Relaxed structures: Fm-3m Ar(111) on Pmn21 Ag3PS4(010)

4 cells of Ar(111) on 1 of Ag3PS4(010), with [1-21] along [001]; the film is strained by +3.2% and +2.4% in the plane and −2.2% along its normal. The learned potential PET-MAD placed the film on the substrate, for up to three pairs of terminations. DFT then relaxed up to 6 Å on each side of the interface, with the rest of the substrate held and the rest of the film rigid, and the same atoms of each slab alone.

The interface (Ag24Ar28P8S32), relaxed in r2SCAN+rVV10:
92
Lattice="6.4887 0 0 0 7.5571 0 0 0 60.48" pbc="T T F"
S 6.057 2.116 6.868
S 6.057 5.45 6.875
Ag 3.854 1.743 7.846
P 0.174 3.782 7.91
S 2.227 3.775 7.91
Ag 3.85 5.804 7.857
Ag 6.319 0.006 8.329
S 2.489 0 8.919
S 5.776 3.778 9.804
Ag 3.12 3.776 10.305
S 5.467 7.554 10.743
P 3.419 0 10.765
Ag 0.328 2.185 11.416
Ag 0.328 5.371 11.417
S 2.776 1.675 11.774
S 2.776 5.882 11.774
S 6.021 2.103 13.902
S 6.021 5.454 13.902
Ag 3.581 1.687 14.221
Ag 3.581 5.87 14.221
P 0.167 3.778 14.927
S 2.207 3.778 14.944
Ag 6.468 0 15.263
S 2.545 0 15.742
S 5.789 3.778 16.789
Ag 3.223 3.778 17.268
P 3.411 0 17.604
S 5.451 0 17.587
Ag 0.337 2.092 18.311
Ag 0.337 5.465 18.311
S 2.776 1.675 18.629
S 2.776 5.882 18.629
S 6.021 2.103 20.757
S 6.021 5.454 20.757
Ag 3.581 1.687 21.075
Ag 3.581 5.87 21.075
P 0.167 3.778 21.782
S 2.207 3.778 21.799
Ag 6.468 0 22.118
S 2.545 0 22.597
S 5.789 3.778 23.644
Ag 3.223 3.778 24.123
S 5.451 0 24.441
P 3.411 0 24.459
Ag 0.337 2.092 25.165
Ag 0.337 5.465 25.165
S 2.776 1.675 25.483
S 2.776 5.882 25.483
S 6.021 2.103 27.612
S 6.021 5.454 27.612
Ag 3.568 1.616 27.958
Ag 3.567 5.932 27.959
P 0.167 3.778 28.629
S 2.217 3.775 28.661
Ag 6.406 0 29.056
S 2.553 7.553 29.563
S 5.731 3.776 30.477
Ag 3.087 3.776 31.086
S 5.492 7.549 31.448
P 3.43 7.554 31.459
Ag 0.61 2.014 31.565
Ag 0.615 5.525 31.572
S 2.84 1.669 32.504
S 2.842 5.882 32.508
Ar 5.912 1.863 35.074
Ar 5.905 5.646 35.079
Ar 2.652 3.767 35.602
Ar 2.62 7.549 35.855
Ar 0.185 3.788 38.389
Ar 0.142 0.011 38.5
Ar 3.465 1.926 38.703
Ar 3.471 5.62 38.698
Ar 5.641 1.886 41.593
Ar 2.397 3.775 41.593
Ar 5.641 5.664 41.593
Ar 2.397 7.554 41.593
Ar 3.478 1.886 44.516
Ar 0.234 3.775 44.516
Ar 3.478 5.664 44.516
Ar 0.234 7.554 44.516
Ar 1.316 1.886 47.439
Ar 4.56 3.775 47.439
Ar 1.316 5.664 47.439
Ar 4.56 7.554 47.439
Ar 5.645 1.85 50.517
Ar 2.401 3.74 50.517
Ar 5.645 5.629 50.517
Ar 2.401 7.518 50.517
Ar 3.478 1.856 53.545
Ar 0.234 3.745 53.545
Ar 3.478 5.634 53.545
Ar 0.234 7.524 53.545

The strained slab of Fm-3m Ar(111) alone (Ar28), relaxed in r2SCAN+rVV10:
28
Lattice="6.4887 0 0 0 7.5571 0 0 0 32" pbc="T T F"
Ar 5.604 1.872 7.006
Ar 2.356 3.766 6.994
Ar 5.609 5.645 7.008
Ar 2.373 7.541 7.003
Ar 3.45 1.891 10.021
Ar 0.205 3.774 10.025
Ar 3.463 5.662 10.032
Ar 0.223 7.545 10.022
Ar 5.655 1.883 13.054
Ar 2.411 3.772 13.054
Ar 5.655 5.661 13.054
Ar 2.411 7.551 13.054
Ar 3.492 1.883 15.977
Ar 0.248 3.772 15.977
Ar 3.492 5.661 15.977
Ar 0.248 7.551 15.977
Ar 1.329 1.883 18.9
Ar 4.574 3.772 18.9
Ar 1.329 5.661 18.9
Ar 4.574 7.551 18.9
Ar 5.659 1.847 21.978
Ar 2.415 3.737 21.978
Ar 5.659 5.626 21.978
Ar 2.415 7.515 21.978
Ar 3.492 1.853 25.006
Ar 0.248 3.742 25.006
Ar 3.492 5.631 25.006
Ar 0.248 7.521 25.006
